Relaxed surfaces of Bi3S4Cl (C2/m)

Miller indices refer to the conventional cell with roughly a = 17.1 Å, b = 4.0 Å, c = 17.9 Å, beta = 128.9°. A slab's termination, or an adsorbate's site, needn't be the most stable one. Unless it was free, the lattice is the bulk crystal's, which may come from another functional.

A (100) slab (12 Bi, 4 Cl and 16 S atoms), relaxed in r2SCAN:
32
Lattice="4.0071 0 0 0 18.2519 0 0 0 26.1338" pbc="T T F"
S 0 5.046 7.196
Cl 2.004 15.48 7.938
Bi 2.004 3.367 8.014
S 2.004 8.05 8.328
S 0 11.117 8.479
S 0 1.449 9.085
Bi 0 6.624 9.326
Bi 0 13.888 9.539
Bi 2.004 10.368 10.016
Bi 2.004 17.496 10.02
S 2.004 4.409 10.326
S 2.004 13.038 11.066
S 0 16.14 11.154
Bi 0 2.469 11.499
Cl 0 8.534 11.644
S 2.004 0.795 12.215
S 2.004 10.754 13.919
Cl 0 3.015 14.49
Bi 0 9.081 14.635
S 0 13.661 14.98
S 2.004 16.763 15.068
S 2.004 7.14 15.808
Bi 2.004 1.181 16.117
Bi 2.004 12.305 16.114
Bi 0 15.913 16.595
Bi 0 4.926 16.807
S 0 10.1 17.049
S 0 0.433 17.655
S 2.004 3.499 17.806
Bi 2.004 8.183 18.12
Cl 2.004 14.321 18.196
S 0 6.504 18.938

A (40-1) slab (18 Bi, 6 Cl and 24 S atoms), relaxed in r2SCAN with the first 18 atoms held:
48
Lattice="4.0071 0 0 2.0036 31.4462 0 0 0 27.5523" pbc="T T F"
Bi 2.004 2.89 11.481
S 4.007 0.799 12.144
Cl 2.004 20.757 12.32
S 4.007 25.368 12.571
Bi 4.007 29.934 12.648
S 2.004 7.371 12.858
S 2.004 28.301 13.333
Bi 4.007 5.737 13.542
S 4.007 10.303 13.62
Cl 2.004 14.914 13.87
S 2.004 3.426 14.047
Bi 4.007 1.335 14.709
Bi 2.004 9.226 14.952
S 4.007 22.557 14.982
Bi 4.007 12.835 15.114
S 4.007 30.95 15.085
Bi 2.004 20.726 15.357
S 4.007 18.635 16.019
S 2.004 18.344 7.19
Bi 4.007 16.493 7.612
S 2.004 14.444 8.229
Bi 4.007 11.851 8.897
S 4.007 21.029 8.932
S 2.004 10.345 9.519
Bi 2.004 19.412 9.588
S 2.004 23.955 9.705
S 4.007 17.045 10.096
Cl 4.007 28.464 10.118
Bi 2.004 14.924 10.761
S 4.007 4.679 11.06
Bi 4.007 22.923 11.06
S 4.007 13.122 11.191
Bi 2.004 26.514 11.248
Cl 4.007 7.203 16.029
S 2.004 11.795 16.469
Bi 2.004 16.27 16.509
S 2.004 25.14 16.582
S 4.007 28.047 17.09
S 4.007 14.695 17.235
Bi 4.007 23.582 17.414
Cl 4.007 1.227 17.652
S 2.004 21.25 17.924
Bi 4.007 30.481 18.279
Bi 4.007 19.138 18.524
Bi 2.004 27.041 18.582
S 2.004 17.335 18.948
S 2.004 29.681 19.838
Cl 4.007 25.296 19.875
